Relaxed structures from a DFT study of F on C's site at the C core of the basal 30° Shockley partial in SiC (P63mc)

They can include metastable forms and reference structures, such as a clean host or a free molecule. Learned potentials proposed many of the starting structures, and made any amorphous part.

The defect in the dipole's cell (C447FSi448, net moment 1 μB), relaxed in r2SCAN:
896
Lattice="19.1785 -20.1684 -0.681 18.2296 20.1684 0.7312 0 0 12.3107" pbc="T T T"
C 15.38 -0.333 0.049
C 19.053 -2.835 0.148
Si 20.819 -2.2 0.125
Si 11.776 0.263 0.106
C 17.266 -17.957 0.194
Si 20.83 -17.332 0.199
C 20.897 -5.354 0.237
Si 19.106 -4.729 0.223
C 24.433 -2.801 0.181
Si 15.481 -2.218 0.174
Si 26.208 -2.138 0.194
C 15.55 -15.434 0.286
C 20.884 -15.442 0.251
Si 19.11 -14.809 0.261
C 19.139 -12.913 0.29
C 24.497 -12.925 0.316
Si 15.583 -12.287 0.324
Si 20.924 -12.29 0.292
C 15.591 -10.403 0.322
C 20.931 -10.399 0.301
Si 17.368 -9.771 0.3
Si 22.713 -9.764 0.322
C 17.36 -7.878 0.281
C 22.706 -7.863 0.315
Si 15.58 -7.258 0.296
Si 20.918 -7.245 0.281
C 15.559 -5.373 0.264
Si 13.779 -4.749 0.306
Si 24.473 -4.698 0.275
C 13.728 -2.857 0.252
C 13.804 -12.902 0.364
C 10.256 -10.388 0.428
C 26.287 -10.406 0.384
Si 12.035 -9.772 0.375
C 12.031 -7.889 0.355
Si 10.253 -7.279 0.421
Si 26.284 -7.213 0.391
C 10.249 -5.404 0.434
C 26.28 -5.301 0.357
Si 28.07 -9.771 0.451
C 28.065 -7.858 0.477
Si 8.476 -4.778 0.519
Si 29.893 -4.7 0.543
Si 10.224 -2.249 0.488
C 10.224 -0.468 0.506
C 31.671 -5.352 0.597
C 8.472 -2.906 0.581
C 29.938 -2.802 0.603
C 3.212 -2.846 0.674
Si 4.989 -2.223 0.667
Si 31.751 -2.192 0.691
C 5.061 -0.329 0.764
C 31.877 -0.298 0.838
Si 3.315 0.312 0.784
Si 8.653 0.257 0.762
Si 35.416 0.321 0.841
Si 30.14 0.344 0.91
C 3.419 2.202 0.879
C 8.811 2.141 1.016
C 30.201 2.242 1.025
Si 7.037 2.798 0.954
Si 33.736 2.845 0.962
C 7.078 4.692 1.002
Si 5.297 5.341 0.969
Si 7.11 7.857 1.042
Si 28.479 2.972 1.141
Si 10.698 5.289 1.124
Si 32.015 5.375 1.069
C 10.689 7.207 1.123
C 28.489 4.828 1.163
Si 26.709 5.421 1.24
C 26.708 7.299 1.232
Si 12.471 7.851 1.204
Si 28.486 7.906 1.173
C 12.463 9.752 1.215
Si 24.924 10.398 1.231
C 24.925 12.28 1.229
Si 12.47 12.921 1.248
C 25 2.252 1.313
Si 12.526 2.777 1.344
C 12.499 4.68 1.254
C 23.183 4.753 1.319
Si 16.078 5.348 1.32
Si 21.405 5.372 1.338
C 16.053 7.245 1.28
C 21.384 7.264 1.307
Si 17.827 7.875 1.301
Si 23.153 7.896 1.284
C 17.817 9.765 1.292
C 23.148 9.776 1.268
Si 14.247 10.388 1.261
Si 19.595 10.398 1.293
C 14.251 12.29 1.283
C 19.601 12.291 1.303
Si 17.824 12.914 1.311
Si 23.155 12.907 1.276
C 17.849 14.804 1.343
C 23.169 14.79 1.31
Si 16.077 15.437 1.341
Si 21.404 15.43 1.344
Si 25.075 0.352 1.434
C 14.35 2.187 1.412
C 19.71 2.215 1.42
Si 17.921 2.835 1.417
Si 23.225 2.865 1.367
C 17.867 4.725 1.351
C 16.128 17.333 1.403
Si 17.917 17.963 1.422
C 23.346 -0.298 1.52
Si 19.808 0.32 1.522
C 17.997 19.858 1.501
C 18.058 -0.322 1.554
Si 14.484 0.29 1.588
C 19.926 -17.959 1.724
Si 18.162 -17.328 1.741
C 16.392 -2.847 1.714
C 21.732 -2.824 1.687
Si 18.149 -2.21 1.672
Si 23.502 -2.182 1.684
C 12.749 -0.361 1.677
C 18.212 -15.439 1.795
Si 16.443 -14.805 1.824
Si 21.786 -14.813 1.8
C 21.815 -12.915 1.829
Si 18.25 -12.29 1.834
C 18.259 -10.402 1.838
Si 20.038 -9.768 1.837
C 14.698 -7.886 1.844
C 20.03 -7.873 1.822
Si 18.247 -7.253 1.813
C 18.226 -5.366 1.773
C 23.582 -5.336 1.816
Si 16.442 -4.739 1.784
Si 21.783 -4.719 1.77
C 27.206 -2.722 1.814
Si 12.843 -2.236 1.806
C 16.469 -12.912 1.854
Si 12.922 -12.274 1.913
Si 23.603 -12.293 1.852
C 12.927 -10.397 1.905
C 23.608 -10.397 1.869
Si 14.703 -9.773 1.866
Si 25.393 -9.762 1.914
C 25.387 -7.85 1.919
Si 12.92 -7.272 1.882
Si 23.597 -7.232 1.859
C 12.907 -5.395 1.865
Si 27.19 -4.656 1.902
Si 9.363 -9.773 1.976
C 9.36 -7.897 1.964
Si 7.586 -7.277 2.029
Si 28.964 -7.226 2.033
Si 11.132 -4.777 1.966
C 11.105 -2.901 1.998
C 7.591 -5.404 2.058
C 28.974 -5.319 2.051
Si 5.831 -4.751 2.117
Si 29.05 -2.16 2.143
Si 32.578 -4.723 2.161
C 5.856 -2.86 2.184
C 32.629 -2.826 2.229
Si 2.34 -2.209 2.225
Si 7.635 -2.245 2.152
Si 34.427 -2.202 2.269
C 7.718 -0.356 2.274
C 2.411 -0.314 2.303
Si 0.66 0.319 2.322
Si 5.976 0.294 2.318
Si 27.635 0.55 2.346
C 34.517 -0.306 2.368
Si 32.759 0.329 2.403
Si 4.331 2.826 2.439
C 29.273 -0.294 2.455
C 6.102 2.183 2.458
C 32.842 2.219 2.497
C 4.386 4.717 2.492
Si 9.774 2.724 2.622
Si 31.09 2.862 2.566
C 9.789 4.646 2.63
C 31.123 4.751 2.614
Si 7.999 5.309 2.563
C 8.006 7.221 2.586
C 27.62 2.369 2.704
Si 29.369 5.419 2.694
C 29.375 7.297 2.704
Si 9.792 7.846 2.653
C 9.786 9.753 2.679
Si 11.568 10.391 2.744
Si 25.852 2.918 2.823
C 25.827 4.791 2.797
Si 13.397 5.327 2.792
Si 24.054 5.397 2.843
C 13.375 7.23 2.757
C 18.721 7.255 2.846
C 24.042 7.282 2.82
Si 15.154 7.865 2.807
Si 20.493 7.884 2.844
Si 25.816 7.903 2.778
C 15.143 9.758 2.805
C 20.484 9.77 2.83
C 25.814 9.778 2.761
Si 16.924 10.393 2.829
Si 22.26 10.401 2.812
C 11.568 12.299 2.772
C 16.929 12.29 2.844
C 22.265 12.289 2.816
Si 15.15 12.914 2.831
Si 20.492 12.913 2.843
C 11.604 2.129 2.878
C 22.36 2.23 2.925
Si 15.246 2.823 2.936
Si 20.581 2.847 2.945
C 15.195 4.714 2.86
C 20.529 4.736 2.888
Si 18.747 5.361 2.883
C 15.175 14.807 2.864
C 20.512 14.8 2.876
Si 18.744 15.435 2.892
C 26.055 -0.247 2.988
Si 22.45 0.335 3.038
C 17.048 2.207 2.966
C 18.789 17.329 2.951
C 15.438 -0.336 3.117
C 20.706 -0.312 3.08
Si 17.17 0.311 3.078
C 19.054 -2.836 3.226
Si 15.505 -2.222 3.247
Si 20.817 -2.2 3.204
Si 11.779 0.233 3.221
C 17.266 -17.957 3.271
Si 20.827 -17.331 3.277
C 20.882 -15.441 3.33
Si 19.109 -14.808 3.339
C 15.57 -5.381 3.341
C 20.897 -5.355 3.316
Si 19.106 -4.73 3.3
C 13.763 -2.876 3.325
C 24.448 -2.788 3.257
Si 26.236 -2.118 3.278
C 15.55 -15.434 3.363
C 13.805 -12.903 3.442
C 19.138 -12.913 3.369
C 24.497 -12.924 3.393
Si 15.584 -12.289 3.401
Si 20.923 -12.29 3.37
C 15.592 -10.405 3.399
C 20.931 -10.399 3.38
Si 17.369 -9.773 3.378
Si 22.713 -9.764 3.401
C 12.033 -7.896 3.433
C 17.364 -7.882 3.358
C 22.705 -7.864 3.394
Si 15.586 -7.264 3.372
Si 20.918 -7.245 3.359
C 26.282 -5.301 3.433
Si 13.792 -4.762 3.378
Si 24.479 -4.691 3.352
C 10.255 -10.389 3.507
C 26.287 -10.405 3.462
Si 12.036 -9.776 3.452
Si 28.07 -9.771 3.528
Si 10.251 -7.293 3.492
Si 26.284 -7.213 3.468
C 10.245 -5.429 3.503
C 28.066 -7.857 3.554
Si 8.476 -4.791 3.593
Si 29.892 -4.701 3.626
Si 10.237 -2.325 3.598
C 31.67 -5.352 3.676
C 8.472 -2.918 3.661
C 3.208 -2.846 3.749
C 29.934 -2.804 3.693
Si 4.983 -2.22 3.737
Si 31.745 -2.188 3.775
C 5.047 -0.326 3.826
C 31.858 -0.294 3.934
Si 3.307 0.314 3.853
Si 8.578 0.255 3.861
Si 35.417 0.321 3.919
Si 30.1 0.352 4.005
C 3.416 2.204 3.957
Si 7.03 2.802 4.029
Si 33.736 2.846 4.04
Si 5.296 5.343 4.046
C 10.214 -0.512 4.144
C 8.808 2.135 4.094
C 30.203 2.241 4.109
C 7.079 4.694 4.08
Si 32.016 5.375 4.147
Si 7.11 7.859 4.12
Si 28.474 2.928 4.228
C 28.485 4.804 4.244
Si 10.701 5.295 4.195
C 10.691 7.21 4.201
C 12.505 4.685 4.32
Si 26.711 5.415 4.318
C 26.708 7.295 4.31
Si 12.473 7.852 4.28
Si 28.485 7.907 4.251
C 12.464 9.753 4.292
C 23.148 9.776 4.345
Si 14.247 10.389 4.338
Si 24.924 10.399 4.307
C 24.926 12.28 4.305
Si 12.47 12.921 4.326
C 24.999 2.261 4.388
Si 12.542 2.788 4.401
Si 23.225 2.865 4.443
C 17.869 4.727 4.429
C 23.182 4.754 4.397
Si 16.08 5.35 4.397
Si 21.405 5.373 4.416
C 16.053 7.246 4.357
C 21.383 7.265 4.385
Si 17.828 7.875 4.379
Si 23.152 7.896 4.361
C 17.817 9.765 4.37
Si 19.595 10.398 4.371
C 14.251 12.29 4.36
C 19.6 12.291 4.381
Si 17.824 12.914 4.388
Si 23.155 12.907 4.351
C 17.849 14.803 4.421
C 23.168 14.79 4.383
Si 16.077 15.437 4.419
Si 21.403 15.43 4.42
Si 25.114 0.369 4.495
C 14.366 2.19 4.478
C 19.713 2.216 4.499
Si 17.925 2.837 4.494
C 16.128 17.332 4.48
Si 17.916 17.963 4.5
C 18.07 -0.321 4.638
C 23.365 -0.289 4.582
Si 14.549 0.294 4.629
Si 19.813 0.32 4.603
C 17.996 19.858 4.58
C 12.853 -0.371 4.692
C 19.926 -17.96 4.803
Si 18.162 -17.329 4.82
Si 21.784 -4.717 4.847
C 16.399 -2.848 4.797
C 21.735 -2.821 4.763
Si 18.155 -2.209 4.753
Si 23.506 -2.174 4.757
C 18.212 -15.439 4.873
Si 16.443 -14.805 4.903
Si 21.786 -14.811 4.878
C 16.468 -12.912 4.933
C 21.815 -12.914 4.907
Si 18.25 -12.29 4.913
Si 23.605 -12.295 4.93
C 18.259 -10.402 4.917
C 23.609 -10.398 4.947
Si 14.707 -9.778 4.943
Si 20.038 -9.769 4.915
C 14.706 -7.895 4.922
C 20.031 -7.873 4.9
Si 18.248 -7.254 4.891
Si 23.598 -7.232 4.936
C 12.93 -5.423 4.939
C 18.227 -5.366 4.853
C 23.583 -5.336 4.891
Si 16.444 -4.74 4.862
C 27.197 -2.732 4.895
Si 12.882 -2.261 4.861
Si 12.923 -12.274 4.991
C 12.928 -10.397 4.984
Si 25.393 -9.762 4.992
C 9.361 -7.895 5.046
C 25.388 -7.849 4.997
Si 12.931 -7.288 4.958
Si 11.157 -4.839 5.019
Si 27.187 -4.659 4.981
C 11.172 -3.011 5.031
Si 9.363 -9.773 5.056
Si 7.585 -7.279 5.106
Si 28.964 -7.227 5.112
C 7.587 -5.406 5.134
C 28.972 -5.323 5.129
Si 5.824 -4.757 5.191
Si 32.58 -4.725 5.238
Si 7.6 -2.25 5.212
Si 29.021 -2.149 5.222
C 5.839 -2.87 5.255
C 32.634 -2.829 5.305
Si 2.342 -2.209 5.303
Si 34.429 -2.202 5.346
C 7.611 -0.359 5.331
C 2.42 -0.314 5.385
C 34.523 -0.307 5.444
Si 0.662 0.318 5.402
Si 5.922 0.301 5.385
C 29.161 -0.263 5.515
Si 32.771 0.331 5.473
C 6.096 2.186 5.534
Si 4.328 2.831 5.516
C 32.846 2.221 5.574
Si 31.094 2.864 5.641
C 4.385 4.719 5.569
Si 8.003 5.307 5.638
Si 9.804 2.735 5.682
C 9.798 4.649 5.703
C 31.125 4.752 5.692
C 8.008 7.219 5.664
Si 9.793 7.846 5.731
C 27.591 2.373 5.777
Si 29.37 5.422 5.763
C 13.375 7.232 5.833
C 29.376 7.298 5.778
C 9.786 9.752 5.757
C 25.814 9.778 5.838
Si 11.568 10.391 5.822
C 11.568 12.298 5.85
C 10.253 -0.512 5.909
C 11.649 2.155 5.937
Si 25.837 2.929 5.898
C 15.195 4.716 5.937
C 25.821 4.798 5.876
Si 13.398 5.33 5.866
Si 24.05 5.4 5.921
C 18.721 7.255 5.925
C 24.041 7.284 5.898
Si 15.154 7.866 5.884
Si 20.493 7.883 5.922
Si 25.816 7.903 5.854
C 15.143 9.759 5.883
C 20.484 9.77 5.908
Si 16.924 10.393 5.906
Si 22.26 10.401 5.889
C 16.93 12.29 5.922
C 22.265 12.29 5.893
Si 15.15 12.914 5.909
Si 20.492 12.913 5.921
C 15.176 14.806 5.942
C 25.948 -0.285 6.044
C 17.049 2.208 6.043
C 22.363 2.23 6.004
Si 15.25 2.826 6.009
Si 20.582 2.847 6.024
C 20.53 4.736 5.967
Si 18.747 5.36 5.962
C 20.512 14.8 5.954
Si 18.744 15.435 5.97
C 18.789 17.33 6.03
Si 11.896 0.266 6.138
Si 22.461 0.335 6.11
Si 27.589 0.554 6.14
C 15.443 -0.333 6.194
C 20.714 -0.311 6.161
Si 17.175 0.312 6.159
C 19.056 -2.834 6.307
C 24.432 -2.801 6.336
Si 15.508 -2.219 6.328
Si 20.821 -2.199 6.283
Si 26.208 -2.138 6.35
C 17.265 -17.957 6.35
Si 20.829 -17.333 6.355
C 15.549 -15.434 6.442
C 20.884 -15.443 6.407
Si 19.11 -14.809 6.417
C 19.139 -12.914 6.447
Si 20.924 -12.291 6.448
C 17.363 -7.88 6.437
Si 15.585 -7.262 6.45
Si 20.919 -7.245 6.437
C 15.568 -5.378 6.42
C 20.898 -5.354 6.394
Si 19.107 -4.729 6.379
Si 24.473 -4.697 6.431
C 13.757 -2.87 6.409
C 13.804 -12.903 6.52
C 24.501 -12.93 6.47
Si 15.583 -12.288 6.481
C 15.592 -10.404 6.48
C 20.931 -10.399 6.458
C 26.287 -10.407 6.54
Si 12.036 -9.774 6.531
Si 17.369 -9.772 6.456
Si 22.713 -9.765 6.479
C 12.032 -7.892 6.511
C 22.706 -7.863 6.472
Si 26.284 -7.213 6.547
C 26.28 -5.301 6.513
Si 13.79 -4.758 6.454
Si 10.251 -2.311 6.487
C 10.256 -10.389 6.585
Si 28.07 -9.771 6.606
C 28.065 -7.858 6.632
Si 10.251 -7.288 6.574
C 10.247 -5.415 6.58
Si 8.476 -4.786 6.658
Si 29.893 -4.7 6.699
C 8.486 -2.905 6.706
C 31.671 -5.352 6.753
C 3.211 -2.846 6.829
C 29.938 -2.802 6.759
Si 4.987 -2.224 6.814
Si 31.751 -2.193 6.846
Si 8.68 0.246 6.765
C 5.059 -0.331 6.916
Si 3.312 0.311 6.942
C 31.877 -0.297 6.993
Si 35.414 0.321 6.998
C 3.42 2.201 7.036
Si 30.14 0.344 7.066
C 8.854 2.11 7.149
Si 7.051 2.784 7.096
Si 33.736 2.846 7.118
Si 5.303 5.335 7.122
C 30.201 2.242 7.181
C 7.09 4.68 7.154
Si 32.015 5.375 7.225
Si 7.112 7.856 7.197
Si 28.479 2.972 7.297
C 28.489 4.828 7.318
Si 10.7 5.292 7.275
C 10.689 7.208 7.28
Si 28.486 7.905 7.329
C 12.506 4.696 7.399
Si 26.709 5.421 7.395
C 16.052 7.246 7.435
C 26.707 7.298 7.388
Si 12.473 7.85 7.358
Si 23.153 7.896 7.439
C 12.463 9.752 7.37
C 17.816 9.765 7.447
C 23.148 9.775 7.423
Si 14.247 10.388 7.416
Si 19.595 10.398 7.449
Si 24.924 10.397 7.385
C 14.251 12.289 7.438
C 24.925 12.278 7.382
Si 12.47 12.921 7.404
Si 23.154 12.906 7.429
C 25 2.252 7.469
Si 12.554 2.808 7.472
Si 23.225 2.865 7.524
C 17.866 4.726 7.508
C 23.183 4.753 7.475
Si 16.078 5.349 7.476
Si 21.404 5.372 7.495
C 21.383 7.264 7.463
Si 17.827 7.875 7.457
C 19.601 12.291 7.459
Si 17.824 12.914 7.466
C 17.849 14.804 7.499
C 23.168 14.79 7.462
Si 16.077 15.437 7.497
Si 21.403 15.429 7.498
Si 25.075 0.352 7.59
C 14.364 2.195 7.553
C 19.71 2.216 7.578
Si 17.921 2.837 7.574
C 16.127 17.333 7.559
Si 17.916 17.963 7.579
C 12.795 -0.355 7.71
C 18.061 -0.32 7.722
C 23.345 -0.298 7.678
Si 14.528 0.304 7.691
Si 19.81 0.32 7.685
C 17.994 19.858 7.659
C 21.732 -2.823 7.845
Si 18.152 -2.208 7.833
Si 23.502 -2.182 7.841
C 19.927 -17.96 7.88
Si 18.162 -17.329 7.897
C 18.225 -5.364 7.931
Si 16.441 -4.737 7.942
Si 21.783 -4.719 7.927
C 16.394 -2.844 7.878
Si 12.859 -2.227 7.931
C 18.212 -15.44 7.95
Si 16.444 -14.805 7.98
Si 21.791 -14.817 7.955
C 16.469 -12.912 8.011
C 21.818 -12.918 7.985
Si 18.25 -12.29 7.99
Si 23.607 -12.298 8.007
C 18.259 -10.402 7.995
C 23.61 -10.4 8.025
Si 14.702 -9.77 8.021
Si 20.038 -9.768 7.993
C 14.695 -7.88 7.999
C 20.03 -7.872 7.978
Si 12.915 -7.266 8.036
Si 18.247 -7.252 7.969
Si 23.597 -7.232 8.015
C 12.9 -5.378 8.017
C 23.582 -5.336 7.972
C 27.206 -2.722 7.969
Si 12.922 -12.273 8.07
C 12.926 -10.395 8.063
Si 9.363 -9.772 8.133
Si 25.393 -9.763 8.069
C 9.361 -7.892 8.123
C 25.387 -7.851 8.075
Si 11.126 -4.772 8.089
Si 27.19 -4.656 8.058
C 11.082 -2.827 8.098
Si 7.584 -7.281 8.181
Si 28.964 -7.226 8.189
C 7.589 -5.405 8.204
C 28.974 -5.32 8.206
Si 5.828 -4.755 8.267
Si 32.578 -4.724 8.316
C 5.863 -2.86 8.328
Si 7.642 -2.267 8.275
Si 29.05 -2.16 8.299
C 32.629 -2.826 8.384
Si 2.342 -2.21 8.38
Si 34.427 -2.202 8.425
C 7.802 -0.372 8.376
Si 5.997 0.284 8.44
C 2.414 -0.315 8.46
C 34.516 -0.306 8.525
Si 0.661 0.318 8.479
Si 27.635 0.55 8.502
C 29.273 -0.294 8.61
Si 32.758 0.329 8.559
C 6.123 2.168 8.605
Si 4.338 2.818 8.591
C 4.394 4.709 8.646
C 32.842 2.219 8.652
Si 31.09 2.862 8.722
Si 8.006 5.301 8.715
C 8.008 7.214 8.742
Si 9.802 2.712 8.758
C 9.794 4.632 8.783
C 31.123 4.751 8.77
Si 29.369 5.42 8.85
Si 9.792 7.845 8.809
C 9.786 9.752 8.835
C 27.62 2.369 8.86
C 13.375 7.231 8.913
C 29.375 7.297 8.86
Si 25.817 7.904 8.933
C 25.814 9.779 8.916
Si 11.568 10.39 8.9
C 11.568 12.298 8.927
C 11.65 2.18 9.014
Si 25.852 2.918 8.979
C 15.191 4.714 9.017
C 20.528 4.736 9.045
C 25.827 4.792 8.952
Si 13.395 5.33 8.951
Si 18.745 5.36 9.04
Si 24.054 5.397 8.998
C 18.721 7.255 9.003
C 24.043 7.283 8.976
Si 15.154 7.865 8.963
Si 20.493 7.884 9
C 15.142 9.758 8.961
C 20.484 9.77 8.986
Si 16.924 10.393 8.984
Si 22.26 10.401 8.967
C 16.929 12.29 9
C 22.265 12.29 8.971
Si 15.15 12.914 8.987
Si 20.492 12.913 8.999
C 15.175 14.806 9.02
C 20.513 14.8 9.032
Si 18.745 15.435 9.048
C 26.055 -0.248 9.144
C 17.039 2.206 9.123
C 22.358 2.23 9.082
Si 15.24 2.824 9.095
Si 20.579 2.847 9.103
C 18.79 17.329 9.107
C 20.703 -0.312 9.241
Si 11.992 0.338 9.209
Si 17.146 0.311 9.239
Si 22.448 0.335 9.197
C 15.391 -0.329 9.276
C 17.266 -17.957 9.427
Si 20.832 -17.334 9.431
C 19.052 -2.834 9.386
C 24.449 -2.788 9.413
Si 15.489 -2.216 9.404
Si 20.816 -2.2 9.362
Si 26.236 -2.118 9.433
C 15.55 -15.434 9.519
C 20.886 -15.444 9.484
Si 19.111 -14.81 9.494
C 19.14 -12.914 9.524
C 24.502 -12.932 9.549
Si 20.924 -12.291 9.525
C 20.931 -10.4 9.535
Si 17.367 -9.77 9.533
C 17.359 -7.877 9.513
C 22.705 -7.864 9.549
Si 15.58 -7.257 9.528
Si 20.918 -7.245 9.515
C 15.558 -5.371 9.496
C 20.896 -5.355 9.472
Si 13.779 -4.746 9.536
Si 19.105 -4.729 9.458
Si 24.479 -4.691 9.508
C 13.732 -2.853 9.48
C 13.805 -12.902 9.597
Si 15.583 -12.286 9.557
C 15.59 -10.401 9.555
C 26.287 -10.408 9.617
Si 12.035 -9.77 9.608
Si 22.713 -9.765 9.556
C 12.031 -7.884 9.588
Si 10.253 -7.278 9.647
Si 26.285 -7.213 9.623
C 26.282 -5.301 9.588
C 10.256 -10.386 9.663
Si 28.07 -9.771 9.683
C 28.066 -7.858 9.709
C 10.246 -5.391 9.655
Si 8.454 -4.81 9.747
Si 10.207 -2.497 9.706
C 31.67 -5.352 9.831
Si 29.892 -4.701 9.781
C 8.448 -2.932 9.807
C 29.934 -2.804 9.849
C 3.217 -2.845 9.903
Si 4.995 -2.224 9.891
Si 31.745 -2.188 9.931
F 9.918 -0.736 9.997
C 5.081 -0.329 9.968
Si 3.324 0.31 10.003
Si 8.472 0.264 10.02
C 31.857 -0.294 10.09
Si 35.418 0.321 10.074
C 3.425 2.2 10.11
Si 30.1 0.352 10.161
C 8.86 2.075 10.239
Si 7.038 2.784 10.183
Si 33.736 2.846 10.195
C 7.094 4.675 10.233
Si 5.302 5.333 10.201
C 30.203 2.24 10.265
Si 32.016 5.376 10.302
Si 7.112 7.855 10.275
Si 28.474 2.929 10.384
C 28.485 4.804 10.4
Si 10.698 5.29 10.357
C 10.688 7.207 10.356
Si 12.472 7.849 10.437
Si 28.486 7.909 10.407
C 12.463 9.751 10.448
C 24.999 2.262 10.543
C 12.501 4.694 10.484
Si 26.712 5.416 10.473
C 16.051 7.245 10.514
C 21.384 7.265 10.54
C 26.709 7.296 10.465
Si 17.827 7.875 10.535
Si 23.153 7.897 10.516
C 17.816 9.764 10.525
C 23.148 9.777 10.5
Si 14.247 10.388 10.494
Si 19.594 10.398 10.527
Si 24.925 10.4 10.463
C 14.251 12.289 10.516
C 19.601 12.291 10.536
C 24.927 12.282 10.461
Si 12.47 12.921 10.481
Si 17.824 12.914 10.544
Si 23.155 12.907 10.507
C 23.17 14.792 10.538
C 14.349 2.193 10.64
Si 12.539 2.804 10.581
Si 23.225 2.866 10.598
C 17.865 4.725 10.586
C 23.182 4.754 10.552
Si 16.076 5.348 10.556
Si 21.405 5.373 10.571
C 17.849 14.803 10.577
Si 16.078 15.437 10.574
Si 21.405 15.43 10.575
C 16.129 17.332 10.636
C 23.365 -0.289 10.737
Si 25.114 0.369 10.65
C 19.705 2.215 10.656
Si 17.916 2.835 10.653
Si 17.917 17.963 10.655
C 17.997 19.858 10.736
C 18.045 -0.321 10.797
Si 14.468 0.298 10.797
Si 19.799 0.319 10.761
C 21.736 -2.821 10.919
Si 18.143 -2.209 10.909
Si 23.507 -2.175 10.912
C 12.71 -0.349 10.856
C 19.929 -17.961 10.957
Si 18.163 -17.33 10.974
C 18.213 -15.44 11.028
Si 21.788 -14.813 11.033
Si 18.245 -7.252 11.046
C 18.221 -5.364 11.008
C 23.583 -5.336 11.046
Si 16.436 -4.735 11.02
Si 21.785 -4.717 11.003
C 16.382 -2.842 10.953
Si 12.837 -2.233 11.02
Si 16.444 -14.805 11.058
C 16.469 -12.912 11.087
C 21.816 -12.916 11.062
Si 12.923 -12.272 11.146
Si 18.25 -12.289 11.067
Si 23.605 -12.296 11.085
C 12.926 -10.393 11.139
C 18.258 -10.401 11.071
C 23.609 -10.399 11.101
Si 14.703 -9.772 11.099
Si 20.037 -9.768 11.07
Si 25.393 -9.762 11.146
C 14.698 -7.884 11.077
C 20.028 -7.872 11.055
Si 12.921 -7.272 11.116
Si 23.598 -7.232 11.09
C 12.909 -5.394 11.097
Si 27.188 -4.659 11.136
C 27.197 -2.732 11.05
Si 9.365 -9.767 11.21
C 9.364 -7.884 11.199
C 25.388 -7.85 11.152
Si 11.137 -4.797 11.198
C 11.11 -2.921 11.209
Si 7.584 -7.279 11.265
Si 28.964 -7.228 11.267
C 7.586 -5.405 11.296
C 28.972 -5.323 11.285
Si 5.823 -4.757 11.351
Si 32.58 -4.725 11.393
C 5.844 -2.869 11.414
Si 7.607 -2.257 11.398
Si 29.021 -2.149 11.378
C 32.634 -2.829 11.46
Si 2.348 -2.21 11.457
Si 34.43 -2.202 11.501
C 7.647 -0.365 11.508
C 2.429 -0.314 11.534
C 34.523 -0.307 11.599
Si 0.668 0.317 11.554
Si 5.935 0.295 11.551
Si 32.77 0.331 11.628
C 29.161 -0.263 11.671
C 6.103 2.181 11.689
C 32.846 2.221 11.729
Si 4.331 2.827 11.671
C 4.388 4.716 11.724
Si 31.094 2.864 11.796
C 31.125 4.753 11.847
Si 8.004 5.303 11.799
C 8.007 7.216 11.819
C 27.591 2.373 11.933
Si 9.801 2.715 11.874
C 9.791 4.638 11.859
Si 29.37 5.422 11.918
C 29.376 7.299 11.933
Si 9.792 7.844 11.886
C 9.786 9.752 11.912
C 25.822 4.799 12.031
Si 13.393 5.327 12.034
C 13.374 7.229 11.993
Si 15.153 7.864 12.041
Si 25.817 7.905 12.01
C 15.142 9.758 12.039
C 25.816 9.781 11.993
Si 11.568 10.39 11.978
Si 22.26 10.402 12.045
C 11.568 12.298 12.005
C 22.266 12.291 12.049
C 11.629 2.156 12.106
Si 25.838 2.929 12.053
C 15.189 4.712 12.096
C 20.529 4.736 12.121
Si 18.747 5.36 12.117
Si 24.051 5.401 12.076
C 18.721 7.255 12.08
C 24.042 7.285 12.053
Si 20.493 7.884 12.077
C 20.485 9.77 12.063
Si 16.923 10.393 12.062
C 16.929 12.29 12.077
Si 15.15 12.913 12.065
Si 20.492 12.914 12.076
C 15.176 14.806 12.097
C 20.514 14.801 12.109
Si 18.746 15.435 12.125
C 25.949 -0.285 12.199
C 17.036 2.205 12.202
C 22.362 2.23 12.158
Si 15.235 2.82 12.178
Si 20.58 2.846 12.178
C 18.793 17.33 12.184
C 20.711 -0.312 12.311
Si 17.136 0.309 12.317
Si 22.459 0.335 12.263
Si 27.59 0.554 12.295
